Relaxed structures: LuMo on amorphous ZrO2

The learned potential PET-MAD made the oxide and the electrode by melting and quenching. DFT then relaxed the atoms toward forces of 0.1 eV/Å.

A periodic stack of oxide and electrode (Lu27Mo27O84Zr42), relaxed in r2SCAN:
180
Lattice="10.5 0 0 0 10.5 0 0 0 25.4126" pbc="T T T"
Zr 3.263 2.464 0.034
O 6.637 5.236 0.042
Zr 1.161 6.077 0.189
Zr 9.249 9.376 0.636
Zr 9.988 2.379 0.764
O 3.22 0.357 0.92
Zr 6.622 1.121 0.972
O 0.448 4.273 0.989
O 8.199 7.559 1.086
O 0.262 7.853 1.107
O 0.113 0.358 1.225
O 5.042 2.703 1.196
O 4.958 8.049 1.226
O 7.802 2.799 1.479
O 7.511 9.842 1.697
O 4.744 5.558 1.866
O 2.431 2.582 1.987
Zr 6.59 4.401 2.019
O 2.006 6.053 2.148
Zr 1.782 0.138 2.406
O 2.522 8.749 2.367
Zr 6.825 7.996 2.512
O 10.204 2.576 2.814
O 5.668 0.869 2.866
O 7.413 5.991 2.941
Zr 3.741 7.156 2.859
Zr 1.123 4.155 2.984
Zr 4.177 2.455 3.227
Zr 0.757 7.584 3.17
O 10.266 5.752 3.45
O 0.333 9.593 3.605
O 5.743 3.714 3.704
O 8.358 0.622 4.028
O 2.724 0.928 4.04
O 2.953 4.025 4.026
O 5.332 7.593 3.957
O 7.947 8.24 4.213
O 2.386 7.269 4.475
Zr 6.433 0.59 4.747
Zr 9.265 2.429 4.669
Zr 8.652 6.2 4.716
O 8.272 4.2 4.812
O 0.584 3.535 4.981
O 10.334 7.637 5.163
Zr 9.399 9.621 5.186
O 4.795 1.922 5.25
O 4.927 9.781 5.418
O 10.151 0.996 5.842
O 7.316 2.099 5.839
Zr 3.383 0.464 5.939
Zr 6.228 3.946 5.914
O 6.764 6.021 5.881
Zr 2.372 3.859 5.97
Zr 5.868 7.957 6.085
O 7.407 9.821 6.312
O 4.284 4.453 6.396
Zr 1.681 7.62 6.387
O 3.958 7.548 6.755
O 1.732 5.577 6.858
O 2.456 2.076 7.024
O 2.26 9.587 7.001
Lu 0.254 1.691 7.724
Lu 7.026 1.277 7.851
Mo 7.622 5.989 7.937
Lu 3.864 5.775 8.065
Lu 8.114 8.854 8.21
Lu 0.445 5.243 8.65
Lu 3.875 8.91 8.604
Lu 0.683 9.344 8.934
Lu 3.747 2.257 9.042
Mo 6.488 3.99 9.043
Mo 8.745 3.161 9.379
Mo 6.17 7.009 9.568
Mo 9.207 7.073 10.067
Mo 8.565 0.562 10.337
Mo 5.84 10.253 10.271
Mo 1.986 7.178 10.431
Mo 4.759 4.982 10.654
Mo 2.49 4.553 10.802
Lu 0.58 2.255 10.859
Mo 6.605 2.049 10.965
Mo 7.475 8.473 11.356
Lu 7.632 4.947 11.495
Mo 0.002 8.495 11.534
Lu 2.749 10.251 11.506
Lu 0.124 5.395 12.075
Lu 4.497 7.649 12.126
Lu 4.24 2.674 12.548
Mo 6.463 0.007 12.688
Mo 8.677 2.148 12.8
Mo 9.515 10.334 12.833
Lu 8.662 7.367 13.847
Lu 1.04 2.114 13.948
Lu 5.904 5.31 14.026
Lu 2.566 5.217 14.133
Mo 9.096 4.161 14.21
Lu 1.21 8.415 14.158
Mo 5.991 8.539 14.531
Mo 6.702 2.302 14.594
Lu 3.914 0.188 14.898
Mo 7.566 10.344 15.065
Mo 4.49 3.15 15.321
Mo 3.588 7.839 15.372
Mo 10.114 0.088 15.564
Mo 10.463 5.53 15.8
Mo 9.039 2.368 15.895
Lu 1.586 3.212 16.87
Lu 4.378 5.568 16.872
Lu 7.581 4.577 17.007
Lu 9.008 8.098 17.038
Mo 1.602 7.217 17.142
Mo 1.471 9.656 17.053
Lu 5.584 8.597 17.387
Lu 5.807 1.644 17.646
Lu 9.52 0.746 18.519
O 6.311 3.514 18.637
O 7.406 8.595 18.641
O 5.161 10.266 18.653
O 1.333 3.814 18.819
Zr 10.348 5.421 18.784
O 1.202 0.129 18.949
O 4.012 5.393 18.96
O 3.925 2.084 19.069
O 8.317 4.956 19.217
O 7.373 1.103 19.322
O 1.367 6.744 19.29
Zr 3.354 7.244 19.48
Zr 3.234 0.232 19.665
Zr 7.316 6.74 19.713
Zr 0.509 8.675 19.706
Zr 4.663 3.773 19.89
O 9.795 2.241 20.033
Zr 7.889 3.024 19.998
O 5.255 7.989 20.151
O 9.269 9.767 20.22
Zr 6.558 9.902 20.22
Zr 1.098 3.039 20.637
O 2.456 8.875 20.673
O 10.486 4.789 20.982
O 6.11 5.463 21.025
O 3.038 3.888 21.081
O 4.855 0.234 21.164
O 2.034 1.212 21.265
O 5.917 2.838 21.358
O 7.286 8.168 21.504
O 3.359 6.551 21.678
O 0.203 8.158 21.839
O 8.364 3.296 22.03
O 7.337 0.297 22.198
Zr 5.326 7.324 22.216
Zr 9.007 9.198 22.167
Zr 2.105 7.944 22.666
O 1.156 3.299 22.761
Zr 6.436 4.206 22.843
O 10.023 0.42 22.856
Zr 5.23 1.208 22.917
Zr 2.94 4.677 22.9
Zr 9.964 4.699 22.962
O 7.972 5.582 22.968
O 4.091 8.751 22.981
Zr 1.479 0.96 23.213
O 4.876 5.518 23.339
Zr 8.462 1.674 23.35
O 1.36 5.983 23.353
O 4.242 3.052 23.495
O 3.45 0.816 23.866
O 1.746 9.508 23.935
O 6.66 2.423 23.962
O 6.069 7.511 24.183
O 8.827 8.643 24.187
O 9.457 3.187 24.329
O 9.818 5.929 24.684
Zr 7.937 6.746 24.684
O 5.609 0.134 24.85
O 2.98 7.367 24.938
O 1.317 1.99 24.979
Zr 3.807 9.428 25.015
O 2.983 4.667 25.12
O 8.528 0.844 25.277
Zr 4.713 6.213 25.36

A periodic stack of oxide and electrode (Lu27Mo27O84Zr42), relaxed in r2SCAN:
180
Lattice="10.5 0 0 0 10.5 0 0 0 25.6301" pbc="T T T"
Zr 2.119 3.458 0.241
O 5.972 9.741 0.242
Zr 7.209 0.958 0.405
O 3.037 1.478 0.484
Zr 9.326 3.299 0.662
Zr 6.877 5.819 0.676
O 0.587 4.611 1.063
O 2.928 6.391 1.347
Zr 1.839 8.341 1.391
Zr 8.929 8.629 1.42
O 0.009 7.111 1.455
O 0.128 2.138 1.615
O 7.649 2.658 1.639
O 8.603 5.004 1.789
O 0.238 9.616 1.886
O 5.58 1.094 1.967
O 8.267 0.078 2.124
O 3.326 9.813 2.06
O 3.134 3.491 2.226
O 5.831 5.017 2.281
Zr 3.646 1.516 2.441
O 7.554 7.5 2.417
Zr 3.81 5.337 2.941
Zr 10.498 5.549 2.924
Zr 10.259 0.77 2.958
Zr 7.439 4.006 3.313
O 1.769 1.162 3.438
O 2.044 7.984 3.424
Zr 6.861 0.654 3.683
O 5.79 9.375 3.663
O 1.803 5.397 3.95
O 4.651 7.014 3.883
Zr 3.837 9.002 3.876
O 8.667 1.889 4.005
O 6.06 2.711 3.962
O 9.347 4.382 4.225
O 10.041 6.975 4.316
Zr 6.879 7.793 4.326
O 4.018 0.747 4.437
O 8.167 9.517 4.397
O 7.049 5.604 4.836
O 4.129 4.345 4.878
O 0.093 0.276 5.055
Zr 1.371 7.298 5.318
Zr 2.118 0.848 5.413
O 2.691 9.215 5.633
O 6.517 0.896 5.7
O 0.964 2.683 5.735
Zr 9.501 2.339 5.814
Zr 5.24 2.354 5.789
Zr 2.27 4.304 5.954
Zr 8.961 5.77 5.969
O 8.13 7.684 6.071
Zr 9.24 9.529 6.103
Zr 5.124 5.715 6.159
O 5.506 7.795 6.224
O 0.515 5.555 6.343
O 3.025 6.425 6.373
O 3.271 2.219 6.548
O 0.266 8.344 6.721
O 9.059 3.891 6.931
O 5.96 3.802 6.958
O 8.97 0.871 7.055
Lu 3.729 8.37 7.5
Lu 6.964 7.973 7.936
Lu 0.086 4.587 8.416
Mo 3.204 5.455 8.44
Lu 3.025 2.318 8.699
Lu 10.403 8.084 8.931
Lu 8.456 0.708 9.105
Lu 6 4.356 9.064
Mo 8.271 6.104 9.699
Mo 5.507 9.73 9.827
Mo 2.517 6.925 10.114
Mo 5.082 7.301 10.055
Mo 0.698 1.554 10.396
Lu 2.44 9.648 10.359
Mo 7.811 8.772 10.746
Lu 8.826 3.707 11.116
Lu 1.892 4.236 11.162
Mo 10.033 10.206 11.556
Mo 7.144 6.537 11.791
Lu 3.499 1.615 12.022
Lu 10.253 6.75 12.134
Lu 7.326 1.008 12.391
Lu 5.208 9.091 12.5
Lu 5.922 4.182 12.999
Lu 3.438 6.474 13.066
Lu 0.193 2.087 13.181
Mo 8.44 8.935 13.286
Lu 1.654 9.36 13.783
Mo 8.727 4.407 14.107
Mo 2.978 3.68 14.156
Mo 6.592 7.045 14.222
Mo 4.635 0.742 14.445
Mo 0.734 4.611 14.822
Mo 6.883 10.258 15.017
Mo 7.686 2.342 15.227
Mo 4.384 8.513 15.161
Mo 9.572 10.479 15.162
Mo 2.186 1.586 15.264
Mo 4.919 3.118 15.567
Lu 9.812 7.401 15.576
Mo 4.702 5.63 15.849
Mo 2.158 6.485 15.781
Mo 7.214 5.177 15.94
Mo 10.27 2.197 15.997
Lu 6.862 8.002 16.995
Lu 1.452 9.761 17.138
Lu 4.595 0.657 17.207
Lu 2.421 3.897 17.239
Mo 3.873 7.742 17.331
Mo 6.486 3.173 17.406
Lu 9.569 4.611 17.513
Lu 8.155 0.497 17.906
O 3.717 9.622 18.425
Zr 1.694 6.765 18.801
O 7.65 8.919 18.819
O 1.04 4.58 18.92
Lu 0.415 2.086 19.232
Lu 5.228 5.592 19.179
O 1.129 8.794 19.201
O 5.479 3.022 19.283
Zr 9.569 8.316 19.34
O 9.616 0.395 19.596
O 9.321 3.497 19.625
Zr 5.612 9.26 19.747
O 8.859 6.568 20.155
Zr 2.578 10.057 20.195
O 3.545 4.735 20.444
O 6.959 0.392 20.519
Zr 7.308 3.011 20.452
O 6.012 7.219 20.521
O 4.412 0.524 20.621
Zr 4.002 2.698 20.634
Zr 10.313 5.101 20.647
O 3.693 8.374 20.627
O 2.059 1.698 20.703
O 6.495 4.811 20.763
O 1.407 6.465 21.091
O 9.742 8.792 21.415
Zr 8.834 0.13 21.556
Zr 7.629 6.184 21.659
O 8.675 4.437 21.924
O 5.582 2.565 21.978
O 8.07 2.012 22.107
O 0.761 3.909 22.05
O 1.704 9.862 22.069
Zr 4.774 7.718 22.193
Zr 2.538 5.127 22.307
Zr 5.713 0.42 22.376
O 10.356 1.188 22.437
Zr 0.877 8.05 22.644
O 3.23 3.165 22.667
Zr 1.865 1.496 22.816
O 9.931 6.596 22.989
O 7.47 9.969 22.992
O 2.844 7.239 23.061
O 6.713 7.207 23.05
Zr 9.538 2.985 23.174
O 4.504 5.488 23.16
O 3.548 0.663 23.5
O 5.061 9.207 23.579
Zr 5.206 3.52 23.934
O 1.005 2.521 24.432
O 1.809 5.307 24.452
Zr 6.977 8.598 24.495
O 5.74 1.548 24.588
O 9.446 4.469 24.608
O 0.735 8.079 24.698
O 8.642 1.996 24.886
O 6.686 4.425 24.887
Zr 10.382 6.228 25
Zr 3.591 6.473 24.966
Zr 4.125 10.349 25.28
O 3.938 4.195 25.358
O 8.437 9.724 25.434
O 5.532 7.016 25.48
O 8.33 7.15 25.498
O 3.175 8.55 25.453

A periodic stack of oxide and electrode (Lu27Mo27O84Zr42), relaxed in r2SCAN:
180
Lattice="10.5 0 0 0 10.5 0 0 0 25.1124" pbc="T T T"
Zr 3.81 3.811 0.098
Zr 7.386 9.215 0.067
O 9.065 3.212 0.242
Zr 7.379 1.944 0.313
O 5.515 5.038 0.261
O 1.464 7.843 0.332
O 5.294 2.24 0.389
O 2.651 5.37 0.77
O 0.546 0.508 0.86
O 9.575 8.68 0.869
O 2.938 9.966 1.132
O 8.252 0.287 1.227
O 7.846 5.438 1.335
O 0.007 5.551 1.409
O 5.73 10.447 1.456
O 0.913 3.06 1.561
Zr 5.911 6.302 1.78
O 4.498 7.762 1.821
O 7.108 8.012 1.952
Zr 2.495 8.216 2.04
Zr 2.257 1.238 2.082
Zr 9.121 6.966 2.099
O 7.203 2.835 2.233
O 3.435 3.198 2.163
Zr 9.168 3.778 2.376
Zr 9.726 10.259 2.511
Zr 5.238 1.902 2.632
Zr 1.838 4.668 2.599
O 9.706 1.808 2.955
O 1.324 9.768 3.145
O 1.82 6.68 3.192
Zr 5.344 9.328 3.187
O 3.883 0.45 3.405
O 9.545 8.309 3.519
O 8.852 5.581 3.614
O 5.867 5.722 3.669
O 0.245 4.004 3.817
O 3.565 8.462 4.031
O 6.342 0.589 4.107
O 1.781 1.732 4.214
O 4.842 2.89 4.418
O 2.729 4.767 4.544
O 9.064 0.048 4.559
O 6.448 8.472 4.747
Zr 10.246 1.807 4.922
Zr 2.617 10.212 4.93
O 8.542 3.208 5.175
Zr 2.63 6.809 5.182
Zr 9.888 5.037 5.416
Zr 6.481 6.529 5.383
Zr 9.909 8.755 5.523
Zr 2.844 3.032 5.621
Zr 6.446 3.041 5.579
O 0.577 6.897 5.555
Zr 6.867 10.195 5.845
O 0.632 10.373 5.901
O 8.4 6.432 6.065
O 4.506 6.585 6.224
O 0.666 3.168 6.277
O 2.601 8.679 6.381
O 2.873 1.032 6.546
O 6.485 4.765 6.627
O 8.425 9.281 6.758
O 6.714 1.533 6.902
O 4.505 3.115 6.873
Lu 4.406 8.315 7.679
Lu 4.505 4.999 7.815
Mo 0.616 6.693 7.769
Lu 4.519 1.136 7.863
Lu 1.514 10.108 7.964
Lu 8.074 5.567 8.128
Lu 0.727 3.738 8.382
Lu 8.846 8.852 8.785
Lu 7.575 1.832 8.976
Mo 1.952 7.384 9.536
Mo 6.54 7.502 9.99
Mo 10.104 0.95 10.184
Mo 3.62 9.419 10.213
Mo 6.092 9.941 10.233
Mo 1.934 1.552 10.572
Lu 9.903 6.357 10.562
Mo 9.304 3.341 10.876
Lu 4.017 5.841 10.867
Lu 4.675 2.164 10.955
Lu 6.87 4.877 11.231
Mo 0.629 9.416 11.191
Mo 8.341 9.932 11.656
Lu 1.352 4.271 11.837
Mo 7.682 1.852 11.98
Mo 2.027 7.471 12.13
Mo 2.64 10.354 12.339
Lu 5.427 8.091 12.611
Lu 8.435 7.301 12.994
Lu 10.456 1.434 13.119
Mo 3.003 2.514 13.298
Mo 9.024 4.144 13.418
Lu 5.525 0.526 13.6
Mo 5.979 3.465 13.688
Mo 0.137 9.148 14.034
Mo 8.241 9.999 14.23
Lu 3.86 5.429 14.261
Mo 3.019 8.27 14.281
Lu 0.674 6.162 14.47
Mo 7.831 2.37 14.832
Mo 6.981 5.557 14.775
Mo 2.201 0.343 14.865
Mo 1.339 3.169 14.949
Mo 4.308 2.593 15.408
Mo 6.47 8.469 15.461
Mo 4.31 9.736 15.802
Lu 9.96 0.818 16.366
Lu 8.867 7.634 16.397
Lu 9.351 4.259 16.468
Mo 6.1 3.895 16.615
Lu 1.749 8.291 16.845
Lu 2.455 4.554 17.135
Lu 6.388 0.876 17.336
Lu 5.439 6.627 17.399
Lu 2.368 1.274 17.635
O 1.569 6.398 18.021
O 9.791 8.34 18.379
O 6.442 2.771 18.468
O 0.242 1.109 18.645
O 2.125 9.689 18.56
O 4.318 1.17 18.704
O 2.338 3.102 18.831
Zr 4.296 9.583 18.763
O 9.501 4.222 18.853
O 4.155 7.534 18.952
Zr 7.394 4.541 19.084
Zr 10.288 6.272 19.152
O 6.304 9.66 19.171
Zr 4.498 3.171 19.259
O 6.491 6.47 19.54
Zr 7.77 8.284 19.509
Zr 0.324 9.702 19.603
Zr 2.776 6.397 19.74
Zr 0.297 2.899 19.886
O 1.145 7.738 20.302
O 1.122 4.874 20.436
O 8.968 9.736 20.62
O 6.133 3.928 20.745
O 9.021 6.839 20.675
O 3.93 5.105 20.767
O 9.316 2.121 21.008
O 3.728 9.876 21.031
O 3.858 2.428 21.147
Zr 5.695 6.237 21.391
O 1.146 10.132 21.361
O 6.654 0.839 21.543
O 6.92 8.192 21.598
O 1.405 2.469 21.652
Zr 2.493 4.195 22.044
O 4.394 7.656 22.04
Zr 8.643 0.601 22.118
Zr 2.638 0.84 22.057
Zr 2.218 8.17 22.054
Zr 5.447 9.546 22.21
Zr 5.691 2.538 22.253
O 7.201 5.722 22.551
Zr 8.759 7.335 22.675
O 2.249 6.168 22.83
O 4.525 0.887 23.041
O 0.365 7.809 23.131
O 4.203 3.841 23.225
O 10.272 0.939 23.546
O 8.876 9.267 23.469
O 2.359 9.816 23.552
O 7.044 3.221 23.657
O 9.56 5.673 23.785
O 1.453 4.007 23.927
O 7.282 0.549 23.984
O 5.476 9.196 24.196
Zr 7.692 5.029 24.418
Zr 0.309 9.516 24.439
Zr 1.001 6.068 24.502
O 7.574 7.259 24.493
Zr 0.529 2.384 24.806
O 2.654 1.875 24.945
Zr 4.274 0.332 25.072

A periodic stack of oxide and electrode (Lu27Mo27O84Zr42), relaxed in r2SCAN:
180
Lattice="10.5 0 0 0 10.5 0 0 0 24.9995" pbc="T T T"
O 8.871 2.68 0.098
Zr 7.593 5.619 0.051
O 6.187 3.95 0.151
Zr 6.889 1.943 0.278
Zr 4.18 4.765 0.325
Zr 4.056 10.147 0.545
O 8.2 0.119 0.562
O 8.505 7.451 0.988
O 2.832 6.088 1.134
O 0.361 4.141 1.263
O 0.116 1.298 1.361
O 0.089 9.04 1.383
O 2.699 0.836 1.499
O 3.093 3.577 1.549
O 5.782 9.051 1.462
O 5.218 1.253 1.612
O 5.543 5.991 1.654
O 8.176 4.651 1.83
O 3.168 8.891 2.074
Zr 9.393 2.807 2.231
O 7.54 1.949 2.31
Zr 1.751 5.034 2.444
Zr 1.114 0.028 2.564
Zr 4.556 7.578 2.64
Zr 9.367 7.878 2.777
Zr 3.69 2.141 2.894
O 0.517 6.672 2.954
Zr 6.477 0.196 3.062
Zr 6.719 4.915 3.212
O 5.048 3.735 3.462
O 8.074 9.271 3.635
O 10.059 1.267 3.716
O 10.268 3.91 3.831
O 3.032 6.442 3.791
O 8.198 6.533 3.881
O 2.169 1.155 3.98
O 4.824 0.871 4.117
O 2.478 3.773 4.149
O 5.487 8.857 4.053
O 0.303 9.098 4.114
O 5.569 6.248 4.413
O 7.51 3.868 4.721
Zr 1.508 7.511 4.721
O 7.262 0.967 4.812
Zr 0.848 2.487 4.919
Zr 4.09 4.881 5.024
Zr 9.041 0.118 5.233
Zr 7.063 7.784 5.257
Zr 9.175 4.919 5.493
O 2.767 8.845 5.731
Zr 4.503 10.073 5.68
O 0.307 6.373 5.754
Zr 6.822 2.482 6.207
O 0.189 0.975 6.284
O 0.345 3.76 6.444
O 5.127 3.785 6.362
O 7.759 6.258 6.416
O 8.216 9.106 6.355
O 3.185 5.844 6.603
O 5.588 8.527 6.644
O 5.527 0.761 6.998
Lu 1.55 10.089 7.139
Lu 1.226 5.36 7.562
Lu 9.664 2.382 7.78
Lu 3.959 7.566 7.793
Lu 6.991 9.941 8.07
Lu 4.492 4.277 8.379
Lu 7.643 5.51 8.374
Lu 4.073 1.022 8.745
Lu 10.49 7.912 9.537
Mo 6.982 2.421 9.633
Mo 1.731 3.058 9.715
Mo 2.382 9.267 9.73
Mo 0.658 0.606 10.121
Mo 10.009 4.998 10.139
Mo 2.412 5.403 10.344
Mo 4.925 8.961 10.336
Mo 5.014 6.401 10.386
Mo 9.187 2.578 10.79
Mo 6.856 4.576 10.909
Mo 8.697 0.198 11.005
Mo 6.143 0.341 11.045
Lu 7.851 7.547 11.427
Lu 4.26 3.338 11.533
Lu 3.025 0.624 11.944
Mo 1.064 3.415 12.028
Lu 2.941 7.692 12.098
Mo 0.43 6.247 12.16
Mo 8.842 4.67 12.576
Lu 0.386 9.415 12.595
Lu 6.873 2.401 12.999
Mo 5.645 5.452 13.079
Lu 5.493 8.808 13.287
Mo 2.604 5.043 13.369
Lu 9.883 1.833 13.706
Mo 9.638 7.09 14.174
Mo 4.742 0.93 14.28
Mo 2.019 2.496 14.399
Lu 8.163 9.868 14.441
Mo 7.226 6.843 14.454
Mo 2.905 9.672 14.596
Mo 4.349 3.414 14.704
Mo 0.114 4.714 14.655
Mo 3.958 6.611 14.673
Mo 1.503 7.479 14.822
Mo 8.135 4.476 14.999
Lu 0.505 9.958 16.198
Lu 6.607 2.046 16.353
Lu 2.38 4.8 16.539
Lu 5.91 9.327 16.637
Lu 3.373 1.202 16.812
Lu 9.973 2.73 16.844
Lu 5.706 5.653 16.811
Lu 9.339 6.471 16.99
Lu 3.222 8.17 17.179
O 8.197 2.307 18.122
O 5.046 7.318 18.16
O 7.678 6.053 18.436
O 0.82 10.228 18.431
O 0.639 2.897 18.609
O 2.718 4.839 18.71
Zr 7.952 0.37 18.84
O 0.05 6.406 18.829
O 6.365 9.405 18.803
Zr 7.353 4.025 18.934
O 5.357 4.74 18.888
O 3.143 1.428 18.981
O 2.477 7.845 19.137
Zr 0.549 8.314 19.295
Zr 4.96 0.362 19.509
Zr 7.091 7.651 19.494
Zr 4.043 3.288 19.641
O 8.809 8.99 19.575
Zr 0.814 4.704 19.742
Zr 1.12 1.286 19.797
Zr 3.923 6.379 19.795
O 9.114 4.294 20.111
O 9.567 1.026 20.307
O 6.929 0.6 20.757
O 5.736 6.957 20.812
O 1.913 3.121 20.905
O 6.809 3.518 20.884
O 4.091 4.731 21.207
O 8.333 7.302 21.326
O 0.442 8.85 21.309
O 4.394 9.715 21.34
O 4.502 2.047 21.395
O 1.905 0.549 21.544
Zr 8.325 2.154 21.564
O 0.421 5.603 21.636
O 3.344 7.421 21.667
Zr 8.991 9.331 21.678
Zr 8.918 5.432 21.848
Zr 2.345 5.727 22.336
Zr 5.478 0.458 22.503
Zr 2.439 9.271 22.55
O 9.412 3.482 22.584
Zr 5.573 3.92 22.563
Zr 5.226 7.561 22.732
O 6.726 9.156 22.722
O 8.979 0.591 22.814
Zr 2.573 2.24 22.765
O 7.209 5.116 23.032
O 6.763 2.162 23.095
O 4.447 5.709 23.492
O 1.567 7.255 23.51
O 3.484 0.511 23.576
O 1.925 4.191 23.654
O 0.812 1.894 23.806
O 4.194 3.087 23.833
O 9.173 8.738 23.757
O 4.03 8.662 23.97
O 9.554 5.756 24.138
O 1.1 9.644 24.107
Zr 0.04 3.754 24.274
O 6.467 7.17 24.384
O 5.892 0.213 24.514
Zr 10.063 0.414 24.575
Zr 0.115 7.744 24.704
Zr 7.221 9.018 24.799

A periodic stack of oxide and electrode (Lu27Mo27O84Zr42), relaxed in r2SCAN:
180
Lattice="10.5 0 0 0 10.5 0 0 0 25.1152" pbc="T T T"
Zr 1.935 2.381 0.056
Zr 1.877 8.118 0.183
Zr 9.583 0.379 0.428
O 0.424 9.358 0.488
Zr 7.242 2.817 0.618
O 3.28 3.893 0.608
Zr 9.71 5.484 0.56
O 0.695 3.996 0.734
O 3.106 0.928 1.003
O 0.872 6.56 0.966
O 5.603 9.48 0.99
O 3.554 6.441 1.096
O 6.297 6.905 1.305
O 0.58 1.452 1.491
O 5.825 4.184 1.596
O 5.778 1.568 1.675
O 8.533 4.145 1.699
O 8.19 9.285 1.687
O 2.878 8.875 1.805
O 8.369 1.438 1.912
Zr 2.122 5.048 1.902
O 9.058 6.554 2.232
Zr 4.691 7.838 2.206
Zr 1.99 0.19 2.615
Zr 6.77 10.496 2.644
Zr 7.216 5.628 2.771
Zr 9.717 2.807 2.99
O 0.59 4.292 3.176
Zr 5.026 2.872 3.282
O 3.321 4.059 3.294
Zr 9.134 8.303 3.313
O 0.206 9.659 3.396
O 5.358 9.229 3.505
O 3.531 1.368 3.634
O 5.185 6.318 3.688
O 0.9 1.663 3.88
O 6.699 3.956 3.948
O 2.034 6.433 3.893
O 7.539 7.238 4.114
O 6.024 1.152 4.341
O 8.291 10.026 4.337
O 2.413 9.853 4.553
O 8.965 2.176 4.77
Zr 0.176 5.4 4.811
O 10.225 7.354 4.899
Zr 3.591 5.553 4.975
Zr 2.413 2.452 5.112
Zr 10.309 0.379 5.15
Zr 4.369 10.119 5.201
O 3.898 7.848 5.324
O 4.396 3.466 5.408
Zr 1.679 8.127 5.439
Zr 6.005 7.313 5.525
Zr 7.809 4.041 5.63
O 1.825 4.339 5.645
O 6.218 9.289 5.898
Zr 7.283 0.593 5.973
O 3.465 1.185 6.359
O 0.919 1.714 6.394
O 9.685 4.533 6.463
O 7.087 5.73 6.575
O 0.586 9.557 6.569
O 7.019 2.53 6.712
O 9.076 0.581 6.911
Lu 4.926 2.443 7.294
Mo 3.492 7.493 7.469
Lu 9.803 2.538 7.69
Lu 2.182 0.222 7.813
Lu 1.901 4.848 7.766
Lu 8.993 6.11 7.94
Mo 5.69 9.251 7.966
Lu 9.498 9.592 8.447
Lu 5.643 5.889 8.519
Mo 1.354 7.404 8.97
Mo 3.413 3.419 9.747
Lu 6.635 0.884 9.781
Mo 4.076 8.735 9.811
Mo 7.048 8.348 9.905
Mo 1.191 2.366 9.981
Mo 8.283 3.823 10.08
Mo 0.122 4.732 10.094
Mo 3.223 5.885 10.227
Mo 9.92 7.413 10.623
Mo 9.423 1.57 10.72
Mo 7.708 6.139 10.726
Lu 1.273 9.759 10.91
Lu 3.824 1.033 11.521
Mo 8.726 9.62 11.549
Lu 5.703 4.011 11.615
Mo 4.972 7.27 11.598
Mo 1.652 6.665 11.981
Lu 2.147 3.816 12.287
Mo 7.644 1.601 12.405
Mo 5.934 9.578 12.425
Lu 9.411 4.749 12.679
Mo 7.489 7.669 12.911
Mo 3.128 8.509 12.975
Lu 0.232 1.201 13.359
Lu 0.039 8.295 13.72
Lu 4.041 5.896 14.235
Lu 5.492 1.729 14.392
Mo 1.207 5.769 14.521
Mo 2.884 10.469 14.487
Mo 8.402 2.312 14.652
Mo 5.005 9.034 14.706
Lu 7.991 9.885 14.726
Lu 7.027 4.94 14.991
Lu 2.608 2.88 15.154
Mo 10.209 3.751 15.262
Lu 2.447 7.946 16.236
Lu 9.547 6.714 16.591
Lu 0.339 0.85 16.816
Mo 3.33 0.793 16.799
Mo 1.264 4.431 16.953
Lu 6.126 0.268 17.197
Lu 8.419 3.079 17.443
Lu 5.574 7.334 17.577
Lu 4.282 3.584 17.766
O 3.312 7.669 18.296
O 1.928 0.581 18.422
O 7.138 1.611 18.606
O 5.637 9.231 18.565
O 9.92 7.065 18.669
O 9.934 1.76 18.806
O 2.211 4.558 18.874
O 4.961 5.388 18.854
Zr 3.337 9.619 19.122
Zr 1.526 2.475 19.315
Zr 0.085 5.212 19.319
O 8.709 4.189 19.355
O 6.886 7.133 19.428
Zr 6.892 5.168 19.648
O 3.667 2.684 19.803
Zr 3.288 6.115 19.831
Zr 5.417 1.441 20.038
Zr 8.468 2.059 20.269
O 8.588 9.067 20.303
O 6.459 3.257 20.396
Zr 10.374 8.191 20.394
O 1.386 6.61 20.48
Zr 6.422 8.837 20.54
O 1.619 9.354 20.523
O 4.54 10.158 20.681
O 0.491 3.871 20.946
O 7.128 0.564 21.029
O 4.402 7.549 20.963
O 1.872 1.573 21.307
O 3.013 4.973 21.497
O 9.706 6.45 21.49
O 9.772 1.094 21.698
O 6.74 5.397 21.723
O 4.993 2.043 21.959
Zr 3.229 2.975 22.055
O 8.363 3.205 22.076
Zr 1.154 5.534 22.343
Zr 8.442 9.944 22.258
Zr 1.352 10.414 22.34
O 10.349 9.042 22.387
Zr 6.344 3.436 22.591
O 7.34 8.067 22.594
Zr 8.222 6.15 22.831
Zr 4.066 8.04 22.869
Zr 10.117 2.752 22.959
O 1.566 3.591 23.314
O 4.584 4.207 23.363
O 2.282 6.851 23.487
O 9.921 5.006 23.594
O 2.622 9.374 23.641
O 5.302 9.56 23.561
O 3.268 1.632 23.736
O 0.57 1.102 23.971
O 5.259 6.994 24.076
O 6.169 1.944 24.238
O 7.034 4.522 24.343
O 8.098 10.047 24.309
O 8.954 2.289 24.632
O 8.475 6.953 24.703
Zr 4.719 0.621 24.777
Zr 6.906 8.37 24.803
Zr 4.919 5.166 25.087
